Relaxed structures: TiFe6Ge4Si2

A uniaxial stress strained TiFe6Ge4Si2 along [1-100]. Positive strain is tensile. Indices refer to the conventional cell of the ordered crystal (P6/mmm). The atoms and the rest of the lattice relaxed, so that the only stress is the imposed one.

TiFe6Ge4Si2 (P6/mmm), spin-polarized, relaxed in PBEsol (doubtful):
{"group": "P6/mmm", "cell": {"a": 4.879, "c": 7.793}, "sites": [["Fe", "6i", 0, 0.5, 0.2418], ["Ge", "2d", "1/3", "2/3", 0.5], ["Ge", "2e", 0, 0, 0.3348], ["Si", "2c", "1/3", "2/3", 0], ["Ti", "1a", 0, 0, 0]]}

TiFe6Ge4Si2 (P6/mmm), -1.5% uniaxial strain along [1-100], spin-polarized, relaxed in PBEsol (doubtful):
{"group": "Cmmm", "cell": {"a": 4.903, "b": 8.324, "c": 7.817}, "sites": [["Fe", "4l", 0, 0.5, 0.258], ["Fe", "8m", 0.25, 0.25, 0.2585], ["Ge", "4i", 0, 0.3326, 0], ["Ge", "4k", 0, 0, 0.1652], ["Si", "4j", 0, 0.3333, 0.5], ["Ti", "2d", 0, 0, 0.5]]}

TiFe6Ge4Si2 (P6/mmm), +1.5% uniaxial strain along [1-100], spin-polarized, relaxed in PBEsol (doubtful):
{"group": "Cmmm", "cell": {"a": 4.859, "b": 8.578, "c": 7.766}, "sites": [["Fe", "4l", 0, 0.5, 0.2416], ["Fe", "8m", 0.25, 0.25, 0.2421], ["Ge", "4j", 0, 0.334, 0.5], ["Ge", "4k", 0, 0, 0.3347], ["Si", "4i", 0, 0.3333, 0], ["Ti", "2a", 0, 0, 0]]}

TiFe6Ge4Si2 (P6/mmm), +3% uniaxial strain along [1-100], spin-polarized, relaxed in PBEsol (doubtful):
{"group": "Cmmm", "cell": {"a": 4.841, "b": 8.705, "c": 7.735}, "sites": [["Fe", "4l", 0, 0.5, 0.2413], ["Fe", "8m", 0.25, 0.25, 0.2423], ["Ge", "4j", 0, 0.3346, 0.5], ["Ge", "4k", 0, 0, 0.3347], ["Si", "4i", 0, 0.3334, 0], ["Ti", "2a", 0, 0, 0]]}

TiFe6Ge4Si2 (P6/mmm), +3% uniaxial strain along [1-100], other dimensions held, spin-polarized, relaxed in PBEsol (doubtful):
{"group": "Cmmm", "cell": {"a": 4.879, "b": 8.705, "c": 7.793}, "sites": [["Fe", "4l", 0, 0.5, 0.2585], ["Fe", "8m", 0.25, 0.25, 0.2578], ["Ge", "4i", 0, 0.3342, 0], ["Ge", "4k", 0, 0, 0.1657], ["Si", "4j", 0, 0.3333, 0.5], ["Ti", "2d", 0, 0, 0.5]]}
